Relaxed surfaces of VNiB (Pnma)

Miller indices refer to the conventional cell with roughly a = 5.7 Å, b = 3.1 Å, c = 6.6 Å. A slab's termination, or an adsorbate's site, needn't be the most stable one. Unless it was free, the lattice is the bulk crystal's, which may come from another functional.

A (112) slab (20 B, 20 Ni and 20 V atoms), relaxed in r2SCAN:
60
Lattice="6.3965 0 0 3.096 8.456 0 0 0 24.0575" pbc="T T F"
B 5.423 3.787 7.424
Ni 6.678 5.466 7.405
B 1.611 1.684 7.54
V 3.36 3.22 7.717
V 8.26 7.32 7.843
Ni 4.251 8.251 7.83
Ni 3.362 0.752 7.875
V 5.716 1.611 8.038
V 4.37 5.642 8.19
B 6.094 7.238 8.216
Ni 7.358 3.416 8.286
B 2.211 5.124 8.304
B 3.988 2.016 9.447
Ni 5.228 3.665 9.427
B 3.09 8.374 9.449
V 1.784 1.418 9.746
V 6.828 5.551 9.793
Ni 2.782 6.399 9.927
Ni 4.963 7.372 9.939
V 7.313 8.202 10.038
V 2.82 3.893 10.169
B 7.064 3.332 10.414
B 4.639 5.393 10.442
Ni 5.842 1.657 10.52
B 2.432 0.222 11.509
Ni 3.658 1.881 11.454
B 7.941 6.621 11.556
V 3.338 8.098 11.784
V 5.27 3.766 11.91
Ni 7.627 4.641 11.989
Ni 3.413 5.59 12.069
V 5.771 6.465 12.148
V 1.306 2.133 12.274
B 5.513 1.553 12.549
B 3.099 3.61 12.502
Ni 7.382 8.35 12.603
Ni 2.102 0.118 13.538
B 6.401 4.838 13.615
B 3.976 6.899 13.643
V 8.221 6.338 13.888
V 3.728 2.029 14.02
Ni 6.078 2.859 14.119
Ni 1.862 3.832 14.131
V 6.161 0.357 14.311
V 4.212 4.68 14.264
B 1.554 1.857 14.608
Ni 5.812 6.566 14.631
B 7.052 8.215 14.611
B 4.947 2.993 15.841
B 2.433 5.107 15.753
Ni 3.683 6.815 15.771
V 6.67 4.59 15.867
V 2.229 0.164 16.019
Ni 4.583 1.024 16.182
Ni 6.79 1.98 16.228
V 2.781 2.911 16.214
V 7.68 7.011 16.34
B 6.333 0.091 16.518
B 5.617 6.445 16.634
Ni 4.363 4.765 16.652

A (211) slab (24 B, 24 Ni and 24 V atoms), relaxed in r2SCAN:
72
Lattice="7.1682 0 0 -2.7627 7.9365 0 0 0 26.0694" pbc="T T F"
Ni 5.598 1.082 7.449
B 1.061 4.661 7.87
V 4.189 6.931 7.934
B 4.755 4.661 8.015
Ni -0.7 5.675 8.046
V 2.002 2.694 8.126
Ni 2.07 0.162 8.155
B 0.331 1.178 8.227
V -0.552 3.245 8.215
B 3.832 1.096 8.294
V 1.484 6.868 8.416
Ni 2.906 4.879 8.716
Ni 4.307 2.932 9.053
V 5.603 0.918 9.797
B -0.297 6.695 9.78
B 3.276 6.614 9.869
Ni -2.079 7.692 10.033
Ni 0.699 2.115 10.104
V 0.646 4.636 10.063
V 5.119 5.183 10.142
B 2.518 3.213 10.225
V 2.934 1 10.328
B 6.07 3.128 10.352
Ni 1.512 6.877 10.868
Ni 2.893 4.965 11.216
V 4.242 2.916 11.734
B 4.674 0.696 11.849
B 1.099 0.776 11.77
Ni 6.478 1.772 12.011
V -0.734 6.658 11.999
Ni -0.685 4.15 12.098
V 3.753 7.204 12.086
V 1.553 3.011 12.314
B 4.686 5.14 12.325
B 1.112 5.228 12.258
Ni 2.898 0.953 12.833
Ni 1.508 6.984 13.237
B -0.281 2.797 13.744
B 3.294 2.709 13.812
V 2.853 4.926 13.756
V 0.653 0.733 13.984
Ni 5.09 3.786 13.971
V 5.14 1.278 14.07
Ni -2.072 6.165 14.059
B -0.268 7.24 14.221
V 0.164 5.021 14.336
B 3.306 7.161 14.3
Ni 1.513 2.972 14.853
Ni 2.894 1.06 15.201
B -1.664 4.808 15.718
V 1.472 6.937 15.741
B 1.887 4.724 15.844
V -0.713 2.754 15.927
Ni 6.484 0.245 16.036
V 3.76 3.301 16.006
Ni 3.707 5.822 15.965
B 1.13 1.323 16.201
B 4.703 1.242 16.29
V -1.197 7.019 16.272
Ni 0.099 5.004 17.016
Ni 1.5 3.058 17.354
V 2.922 1.068 17.654
B 0.574 6.841 17.775
B 4.075 6.759 17.842
V 4.958 4.691 17.855
V 2.404 5.242 17.944
Ni 2.335 7.775 17.915
Ni 5.106 2.262 18.023
V 0.216 1.006 18.136
B -0.35 3.276 18.054
B 3.345 3.276 18.199
Ni -1.192 6.855 18.621

A (210) slab (20 B, 20 Ni and 20 V atoms), relaxed in r2SCAN:
60
Lattice="6.4406 0 0 0 8.4036 0 0 0 24.0301" pbc="T T F"
B 2.417 2.166 7.392
B 0.804 6.367 7.392
V 2.076 0.021 7.55
V 1.144 4.222 7.55
Ni 0.439 1.86 7.803
Ni 2.782 6.062 7.803
Ni 3.578 3.761 7.93
Ni 6.083 7.962 7.93
V 4.297 1.412 8.26
B 5.569 3.371 8.258
V 5.364 5.613 8.26
B 4.092 7.573 8.258
B 0.829 0.384 9.376
B 2.392 4.585 9.376
V 2.11 2.334 9.564
V 1.11 6.535 9.564
Ni 0.376 4.13 9.833
Ni 2.844 8.331 9.833
Ni 6.047 1.894 10.02
Ni 3.614 6.096 10.02
V 4.343 3.722 10.319
V 5.318 7.924 10.319
B 4.044 1.476 10.488
B 5.617 5.678 10.488
B 0.826 2.72 11.458
B 2.395 6.922 11.458
V 1.11 0.486 11.611
V 2.11 4.688 11.611
Ni 2.84 2.306 11.94
Ni 0.381 6.508 11.94
Ni 3.601 0.05 12.09
Ni 6.06 4.252 12.09
V 5.331 1.871 12.419
V 4.33 6.073 12.419
B 4.046 3.838 12.572
B 5.615 8.04 12.572
B 2.397 0.88 13.542
B 0.824 5.082 13.542
V 1.122 2.836 13.711
V 2.098 7.038 13.711
Ni 0.394 0.462 14.01
Ni 2.826 4.664 14.01
Ni 3.597 2.429 14.197
Ni 6.064 6.631 14.197
V 4.33 0.023 14.466
V 5.331 4.225 14.466
B 5.612 1.973 14.654
B 4.049 6.175 14.654
V 2.144 0.945 15.77
B 2.348 3.187 15.772
V 1.076 5.147 15.77
B 0.872 7.389 15.772
Ni 0.358 2.798 16.1
Ni 2.863 6.999 16.1
Ni 6.002 0.497 16.228
Ni 3.659 4.699 16.228
V 4.365 2.336 16.48
V 5.296 6.538 16.48
B 4.024 0.191 16.638
B 5.637 4.393 16.638

A (103) slab (24 B, 24 Ni and 24 V atoms), relaxed in r2SCAN:
72
Lattice="3.1467 0 0 0 17.9055 0 0 0 26.0703" pbc="T T F"
B 2.36 0.535 7.464
Ni 2.36 13.21 7.454
Ni 0.787 5.814 7.941
B 2.36 15.376 7.924
V 0.787 17.012 8.021
V 0.787 1.898 8.107
Ni 2.36 3.956 8.08
V 2.36 7.806 8.06
V 2.36 10.69 8.116
B 0.787 12.355 8.305
B 0.787 9.224 8.723
Ni 0.787 14.488 8.66
B 2.36 5.875 9.178
Ni 2.36 0.476 9.46
B 2.36 2.633 9.677
V 0.787 4.263 9.96
Ni 0.787 11.025 9.999
V 2.36 12.945 9.99
V 0.787 7.318 10.056
Ni 2.36 9.255 10.132
V 2.36 15.896 10.078
B 0.787 17.478 10.349
Ni 0.787 1.757 10.657
B 0.787 14.352 10.8
Ni 2.36 5.736 11.286
B 2.36 11.081 11.352
B 2.36 7.895 11.721
V 2.36 3.209 11.939
V 2.36 0.237 11.963
Ni 0.787 16.182 12.007
V 0.787 9.515 12.072
V 0.787 12.469 12.172
Ni 2.36 14.402 12.154
B 0.787 4.818 12.256
Ni 0.787 6.966 12.627
B 0.787 1.663 12.751
B 2.36 16.242 13.319
Ni 2.36 10.939 13.443
B 2.36 13.087 13.814
Ni 0.787 3.504 13.917
V 2.36 5.437 13.898
V 2.36 8.391 13.998
Ni 2.36 1.723 14.063
V 0.787 14.696 14.132
V 0.787 17.669 14.108
B 0.787 10.01 14.349
B 0.787 6.825 14.718
Ni 0.787 12.17 14.784
B 2.36 3.554 15.271
Ni 2.36 16.148 15.413
B 2.36 0.428 15.721
Ni 0.787 8.65 15.938
V 0.787 2.01 15.993
V 2.36 10.587 16.014
V 0.787 4.96 16.08
Ni 2.36 6.881 16.071
V 2.36 13.643 16.111
B 0.787 15.273 16.393
Ni 0.787 17.43 16.61
B 0.787 12.03 16.892
B 2.36 8.681 17.347
Ni 2.36 3.417 17.41
B 2.36 5.55 17.765
V 2.36 0.894 18.049
V 0.787 7.215 17.954
V 0.787 10.1 18.011
Ni 0.787 13.949 17.991
V 2.36 16.008 17.963
B 0.787 2.53 18.147
Ni 2.36 12.092 18.129
Ni 0.787 4.696 18.617
B 0.787 17.371 18.606

A (102) slab (16 B, 16 Ni and 16 V atoms), relaxed in r2SCAN:
48
Lattice="3.1467 0 0 0 12.8661 0 0 0 25.5676" pbc="T T F"
Ni 0.787 11.335 7.304
V 2.36 0.344 7.704
Ni 2.36 5.857 7.914
V 2.36 3.242 8.179
B 0.787 1.693 8.571
B 0.787 4.864 8.6
B 2.36 11.159 8.563
B 2.36 7.921 8.686
V 0.787 9.506 9.048
Ni 0.787 6.947 9.303
V 0.787 12.483 9.622
Ni 2.36 1.526 9.958
Ni 0.787 3.303 10.086
V 2.36 5.21 10.361
Ni 2.36 10.718 10.596
V 2.36 8.132 10.905
B 2.36 12.813 11.335
B 2.36 3.157 11.426
B 0.787 6.485 11.372
B 0.787 9.686 11.412
V 0.787 1.497 11.913
Ni 0.787 11.752 12.093
V 0.787 4.412 12.437
Ni 2.36 6.336 12.711
Ni 0.787 8.127 12.857
V 2.36 10.051 13.131
Ni 2.36 2.711 13.474
V 2.36 0.1 13.654
B 0.787 11.306 14.141
B 0.787 1.65 14.232
B 2.36 4.777 14.155
B 2.36 7.978 14.195
V 0.787 6.331 14.663
Ni 0.787 3.745 14.971
V 0.787 9.253 15.207
Ni 2.36 11.161 15.482
Ni 0.787 0.071 15.61
V 2.36 1.98 15.946
Ni 2.36 7.516 16.264
V 2.36 4.957 16.52
B 0.787 6.542 16.881
B 0.787 3.304 17.005
B 2.36 9.599 16.967
B 2.36 12.77 16.996
V 0.787 11.221 17.388
Ni 0.787 8.606 17.653
V 0.787 1.253 17.863
Ni 2.36 3.128 18.263

A (104) slab (28 B, 28 Ni and 28 V atoms), relaxed in r2SCAN with the first 31 atoms held:
84
Lattice="3.1467 0 0 0 23.1885 0 0 0 25.5841" pbc="T T F"
Ni 2.36 5.576 10.932
Ni 2.36 14.282 10.895
B 2.36 7.757 11.096
V 0.787 12.332 11.09
B 0.787 19.462 11.128
V 0.787 9.381 11.274
V 2.36 3.108 11.775
B 2.36 16.215 11.92
V 2.36 0.156 11.959
B 0.787 4.731 11.952
Ni 0.787 6.913 12.117
Ni 0.787 21.395 12.153
Ni 2.36 19.632 12.442
Ni 2.36 10.926 12.479
B 2.36 13.107 12.643
V 0.787 17.682 12.636
B 0.787 1.624 12.675
V 0.787 14.731 12.821
V 2.36 8.458 13.322
V 2.36 5.506 13.506
B 0.787 10.081 13.499
B 2.36 21.565 13.467
Ni 0.787 3.557 13.7
Ni 0.787 12.263 13.664
Ni 2.36 1.793 13.989
Ni 2.36 16.276 14.025
B 0.787 6.974 14.222
B 2.36 18.457 14.19
V 0.787 23.032 14.183
V 0.787 20.08 14.367
V 2.36 13.808 14.868
B 2.36 0.092 7.472
V 2.36 7.383 7.468
Ni 0.787 5.377 7.553
Ni 2.36 3.536 7.838
Ni 2.36 18.02 7.89
V 0.787 1.506 8.015
V 0.787 21.893 8.135
B 0.787 8.664 8.15
B 2.36 20.234 8.163
B 2.36 5.527 8.789
V 2.36 15.546 8.771
B 0.787 17.23 8.8
Ni 0.787 10.698 9.011
V 2.36 12.652 8.988
Ni 0.787 19.413 8.971
Ni 2.36 8.947 9.359
Ni 2.36 0.192 9.463
B 2.36 2.36 9.543
B 0.787 14.114 9.535
V 0.787 6.969 9.589
V 0.787 4.003 9.697
B 2.36 10.83 10.321
V 2.36 20.944 10.259
V 2.36 17.979 10.424
B 0.787 22.545 10.408
Ni 0.787 1.562 10.57
Ni 0.787 16.051 10.599
B 2.36 3.749 15.016
B 0.787 15.468 15.044
V 2.36 10.813 15.075
Ni 0.787 17.637 15.138
Ni 0.787 8.891 15.222
Ni 2.36 7.146 15.538
V 0.787 5.218 15.719
Ni 2.36 21.607 15.652
B 2.36 0.552 15.794
B 0.787 12.321 15.803
V 0.787 2.233 15.891
B 0.787 20.791 16.447
V 2.36 19.121 16.465
B 2.36 9.062 16.614
V 2.36 16.32 16.582
Ni 0.787 14.303 16.742
Ni 0.787 22.954 16.823
Ni 2.36 12.483 17.045
Ni 2.36 3.836 17.102
V 0.787 10.528 17.14
B 0.787 17.729 17.13
B 2.36 5.99 17.341
V 0.787 7.65 17.374
V 2.36 1.527 17.884
B 0.787 2.977 18.005
Ni 0.787 5.19 18.249

A (113) slab (28 B, 28 Ni and 28 V atoms), relaxed in r2SCAN:
84
Lattice="6.3965 0 0 -1.7526 10.4418 0 0 0 25.6581" pbc="T T F"
Ni 5.901 2.307 7.368
V 0.273 5.95 7.509
B 0.719 3.871 7.63
V 2.826 4.36 7.582
Ni 2.708 6.949 7.671
B 3.17 8.868 7.736
B 4.523 5.882 7.906
Ni 4.897 7.88 7.883
B 2.395 0.525 8.061
V 0.872 8.67 8.201
V -1.452 10.351 8.173
Ni 3.616 2.193 8.26
Ni 2.513 10.419 8.798
V 5.267 4.014 8.975
V 1.311 2.226 9.081
B 5.483 1.609 9.186
B 1.527 6.773 9.257
Ni 1.26 4.765 9.403
Ni 3.409 5.703 9.591
B 3.099 3.659 9.659
B -0.861 8.834 9.652
V -0.631 6.49 9.834
V 3.329 8.191 9.863
Ni 2.136 0.002 9.978
V 6.127 0.086 10.743
V 3.733 1.774 10.748
Ni 0.992 8.266 10.654
B 2.218 9.928 10.89
Ni -0.328 2.602 10.968
B -0.016 4.628 10.979
B 1.539 1.487 11.304
Ni 1.858 3.502 11.284
B 3.98 6.666 11.367
V 4.218 4.342 11.545
V 1.787 6.041 11.508
Ni -1.19 8.308 11.611
Ni -0.563 6.124 12.343
V 0.417 10.069 12.438
V 2.85 8.376 12.482
B 0.671 7.751 12.622
Ni 4.537 0.433 12.717
B 4.855 2.465 12.658
Ni 0.311 1.383 12.941
B 2.425 4.507 13.036
B 4.637 9.793 13
V 2.679 2.189 13.22
V 0.246 3.882 13.177
Ni 3.659 6.134 13.315
Ni 4.286 3.95 14.047
V 1.309 6.218 14.15
V -1.122 7.916 14.113
B -0.884 5.592 14.291
B 3.31 0.329 14.354
Ni 1.238 8.756 14.374
B 3.112 7.63 14.679
Ni 3.424 9.656 14.69
B 0.878 2.33 14.768
V 1.115 0.042 14.91
V 5.118 1.731 14.915
Ni 2.104 3.992 15.004
Ni 2.712 1.815 15.681
V -0.233 4.067 15.795
V 3.727 5.768 15.824
B 3.957 3.424 16.006
B -0.003 8.599 15.999
Ni -0.313 6.555 16.067
Ni 1.836 7.493 16.255
B 1.569 5.485 16.401
B 5.762 0.207 16.472
V 1.785 10.032 16.578
V 4.225 8.244 16.683
Ni 0.583 1.839 16.861
Ni -0.52 10.065 17.398
V 4.548 1.907 17.485
V 2.224 3.588 17.457
B 2.453 1.292 17.597
Ni 4.595 4.378 17.776
B 4.969 6.376 17.752
B -0.074 3.39 17.922
Ni 0.388 5.309 17.987
B 2.377 8.387 18.028
V 2.823 6.308 18.149
V 0.27 7.898 18.076
Ni 3.592 9.951 18.29

A (001) slab (8 B, 8 Ni and 8 V atoms), relaxed in r2SCAN:
24
Lattice="3.1467 0 0 0 5.569 0 0 0 26.4445" pbc="T T F"
V 2.36 5.55 7.407
B 0.787 1.41 7.696
Ni 0.787 3.584 7.956
Ni 2.36 1.997 8.781
B 2.36 4.067 9.17
V 0.787 0.13 9.517
V 0.787 2.933 10.517
B 2.36 1.336 10.776
Ni 2.36 4.749 11.219
Ni 0.787 0.798 11.999
B 0.787 4.237 12.444
V 2.36 2.623 12.712
V 2.36 5.407 13.732
B 0.787 1.452 14
Ni 0.787 3.582 14.445
Ni 2.36 1.965 15.225
B 2.36 4.12 15.668
V 0.787 0.148 15.928
V 0.787 2.915 16.928
B 2.36 1.283 17.275
Ni 2.36 4.781 17.664
Ni 0.787 0.8 18.489
B 0.787 4.195 18.748
V 2.36 2.765 19.037

A (010) slab (16 B, 16 Ni and 16 V atoms), relaxed in r2SCAN:
48
Lattice="5.569 0 0 0 6.4406 0 0 0 25.5734" pbc="T T F"
Ni 0.701 3.629 7.252
Ni 3.486 6.032 7.252
V 0.182 0.965 7.394
V 2.966 2.255 7.394
B 4.24 4.093 7.404
B 1.455 5.568 7.404
B 4.061 0.806 8.796
B 1.276 2.414 8.796
V 2.618 4.305 8.849
V 5.402 5.356 8.849
Ni 1.985 0.429 8.875
Ni 4.769 2.791 8.875
V 0.147 1.102 10.441
V 2.932 2.118 10.441
Ni 0.805 3.603 10.42
B 4.242 4.046 10.427
B 1.457 5.615 10.427
Ni 3.59 6.057 10.42
Ni 1.973 0.38 12.004
B 4.111 0.834 11.998
B 1.326 2.386 11.998
Ni 4.757 2.84 12.004
V 2.623 4.328 12
V 5.408 5.333 12
V 0.162 1.108 13.573
V 2.946 2.112 13.573
Ni 0.812 3.601 13.569
B 4.243 4.054 13.575
B 1.458 5.607 13.575
Ni 3.596 6.06 13.569
B 4.112 0.825 15.146
B 1.327 2.395 15.146
V 2.637 4.322 15.132
V 5.422 5.339 15.132
Ni 1.979 0.383 15.153
Ni 4.764 2.837 15.153
V 0.167 1.085 16.724
V 2.951 2.135 16.724
Ni 0.8 3.649 16.698
Ni 3.584 6.012 16.698
B 4.293 4.026 16.777
B 1.508 5.635 16.777
B 4.114 0.873 18.169
B 1.329 2.347 18.169
V 2.603 4.186 18.18
V 5.387 5.475 18.18
Ni 2.083 0.409 18.322
Ni 4.868 2.811 18.322

A (104) slab (28 B, 28 Ni and 28 V atoms), relaxed in r2SCAN:
84
Lattice="3.1467 0 0 0 23.1885 0 0 0 24.8866" pbc="T T F"
V 2.36 21.032 7.407
B 2.36 10.803 7.638
V 2.36 18.041 7.6
B 0.787 22.528 7.614
Ni 0.787 1.437 7.713
Ni 0.787 16.058 7.672
Ni 2.36 5.499 8.027
Ni 2.36 14.225 7.979
B 0.787 19.531 8.139
V 0.787 12.207 8.18
B 2.36 7.783 8.297
V 0.787 9.422 8.288
V 2.36 3.097 8.791
B 2.36 16.212 8.9
V 2.36 0.093 8.986
B 0.787 4.8 8.991
Ni 0.787 6.939 9.074
Ni 0.787 21.364 9.3
Ni 2.36 19.648 9.529
Ni 2.36 10.89 9.636
V 0.787 17.725 9.634
B 0.787 1.63 9.729
B 2.36 13.041 9.695
V 0.787 14.679 9.833
V 2.36 8.46 10.405
V 2.36 5.516 10.56
B 0.787 10.063 10.58
B 2.36 21.586 10.586
Ni 0.787 3.563 10.698
Ni 0.787 12.251 10.746
Ni 2.36 1.804 11.009
Ni 2.36 16.252 11.006
B 0.787 6.987 11.229
B 2.36 18.447 11.233
V 0.787 23.052 11.257
V 0.787 20.081 11.449
V 2.36 13.796 11.904
B 2.36 3.721 12.035
B 0.787 15.423 12.079
V 2.36 10.846 12.173
Ni 0.787 17.594 12.22
Ni 0.787 8.907 12.32
Ni 2.36 7.143 12.567
V 0.787 5.204 12.714
Ni 2.36 21.644 12.667
B 2.36 0.626 12.808
B 0.787 12.329 12.852
V 0.787 2.253 12.983
V 2.36 19.157 13.437
V 2.36 16.187 13.629
B 2.36 9.063 13.658
B 0.787 20.791 13.653
Ni 0.787 14.246 13.878
Ni 0.787 22.986 13.88
Ni 2.36 3.798 14.14
Ni 2.36 12.487 14.188
B 2.36 5.987 14.306
V 0.787 10.534 14.326
B 0.787 17.653 14.301
V 0.787 7.589 14.481
V 2.36 1.371 15.053
B 0.787 3.008 15.191
B 2.36 14.42 15.158
Ni 0.787 5.159 15.251
V 2.36 21.513 15.252
Ni 0.787 19.591 15.357
Ni 2.36 17.874 15.586
Ni 2.36 9.111 15.812
B 2.36 11.25 15.896
V 0.787 15.957 15.9
B 0.787 23.026 15.987
V 0.787 12.952 16.096
V 2.36 6.627 16.599
B 0.787 8.266 16.59
V 2.36 3.843 16.706
B 2.36 19.707 16.747
Ni 0.787 1.825 16.908
Ni 0.787 10.55 16.859
B 0.787 5.247 17.249
Ni 2.36 14.613 17.174
Ni 2.36 23.18 17.215
B 2.36 16.71 17.272
V 0.787 21.197 17.286
V 0.787 18.206 17.479
